Relaxed crystal structures

VO (R-3m), relaxed in PBE+U:
{"group": "R-3m", "cell": {"a": 3.017, "c": 39.693}, "sites": [["V", "3a", 0, 0, 0], ["V", "6c", 0, 0, 0.0669], ["V", "6c", 0, 0, 0.1337], ["O", "3b", 0, 0, 0.5], ["O", "6c", 0, 0, 0.233], ["O", "6c", 0, 0, 0.3668]]}
